Relaxed crystal structures

Cs2GeTeS2 (C2/m), relaxed in r2SCAN+rVV10:
{"group": "C2/m", "cell": {"a": 14.05, "b": 7.428, "c": 10.292, "beta": 124.84}, "sites": [["Cs", "4i", 0.0693, 0, 0.3542], ["Cs", "4i", 0.267, 0, 0.1474], ["Ge", "4i", 0.3872, 0, 0.8229], ["Te", "4i", 0.4034, 0, 0.591], ["S", "4g", 0, 0.2736, 0], ["S", "4i", 0.2157, 0, 0.7732]]}

Cs2GeTe2S (C2/m), relaxed in r2SCAN+rVV10:
{"group": "C2/m", "cell": {"a": 14.977, "b": 7.594, "c": 10.874, "beta": 127.23}, "sites": [["Cs", "4i", 0.0823, 0, 0.3359], ["Cs", "4i", 0.2708, 0, 0.1615], ["Ge", "4i", 0.3934, 0, 0.8248], ["Te", "4i", 0.408, 0, 0.6056], ["S", "4g", 0, 0.2777, 0], ["Te", "4i", 0.1994, 0, 0.7556]]}

Rb2GeTeSe2 (C2/m), relaxed in r2SCAN+rVV10:
{"group": "C2/m", "cell": {"a": 13.997, "b": 7.244, "c": 10.256, "beta": 124.63}, "sites": [["Rb", "4i", 0.08, 0, 0.3658], ["Rb", "4i", 0.2824, 0, 0.1549], ["Ge", "4i", 0.3823, 0, 0.8158], ["Te", "4i", 0.3995, 0, 0.5836], ["Se", "4g", 0, 0.2515, 0], ["Se", "4i", 0.2013, 0, 0.7697]]}

Cs2GeTe2S (C2/m), relaxed in r2SCAN+rVV10:
{"group": "C2/m", "cell": {"a": 14.037, "b": 7.692, "c": 10.401, "beta": 121.45}, "sites": [["Cs", "4i", 0.0764, 0, 0.3765], ["Cs", "4i", 0.2942, 0, 0.152], ["Ge", "4i", 0.3748, 0, 0.8073], ["Te", "4i", 0.3943, 0, 0.5784], ["Te", "4g", 0, 0.249, 0], ["S", "4i", 0.2089, 0, 0.7725]]}

Cs2GeTe2S (P-1), relaxed in r2SCAN+rVV10:
{"group": "P-1", "cell": {"a": 7.723, "b": 7.747, "c": 10.373, "alpha": 95.73, "beta": 115, "gamma": 115.55}, "sites": [["Cs", "2i", 0.1488, 0.1099, 0.3781], ["Cs", "2i", 0.5853, 0.2976, 0.15], ["Ge", "2i", 0.7498, 0.3724, 0.8062], ["Te", "2i", 0.7894, 0.3585, 0.5756], ["Te", "2i", -0.0183, 0.242, -0.0031], ["S", "2i", 0.4173, 0.2391, 0.7725]]}

Rb2GeTe2Se (C2/m), relaxed in r2SCAN+rVV10:
{"group": "C2/m", "cell": {"a": 14.653, "b": 7.348, "c": 10.61, "beta": 126.03}, "sites": [["Rb", "4i", 0.088, 0, 0.3551], ["Rb", "4i", 0.2868, 0, 0.1656], ["Ge", "4i", 0.3868, 0, 0.8178], ["Te", "4i", 0.4008, 0, 0.5918], ["Se", "4g", 0, 0.254, 0], ["Te", "4i", 0.1938, 0, 0.7613]]}

Rb2GeTe2S (C2/m), relaxed in r2SCAN+rVV10:
{"group": "C2/m", "cell": {"a": 14.682, "b": 7.262, "c": 10.598, "beta": 127.56}, "sites": [["Rb", "4i", 0.0849, 0, 0.3433], ["Rb", "4i", 0.2771, 0, 0.162], ["Ge", "4i", 0.39, 0, 0.822], ["Te", "4i", 0.4043, 0, 0.5967], ["S", "4g", 0, 0.2661, 0], ["Te", "4i", 0.1937, 0, 0.7564]]}

Cs2GeTeSe2 (C2/m), relaxed in r2SCAN+rVV10:
{"group": "C2/m", "cell": {"a": 14.284, "b": 7.537, "c": 10.486, "beta": 123.68}, "sites": [["Cs", "4i", 0.0776, 0, 0.3581], ["Cs", "4i", 0.2784, 0, 0.1557], ["Ge", "4i", 0.3864, 0, 0.819], ["Te", "4i", 0.4027, 0, 0.5912], ["Se", "4g", 0, 0.2627, 0], ["Se", "4i", 0.2082, 0, 0.7694]]}

Cs2GeTeSe2 (C2/m), relaxed in r2SCAN:
{"group": "C2/m", "cell": {"a": 14.669, "b": 7.656, "c": 10.721, "beta": 124.81}, "sites": [["Cs", "4i", 0.0757, 0, 0.3604], ["Cs", "4i", 0.2815, 0, 0.1605], ["Ge", "4i", 0.386, 0, 0.8218], ["Te", "4i", 0.3983, 0, 0.5959], ["Se", "4g", 0, 0.2658, 0], ["Se", "4i", 0.2116, 0, 0.7737]]}
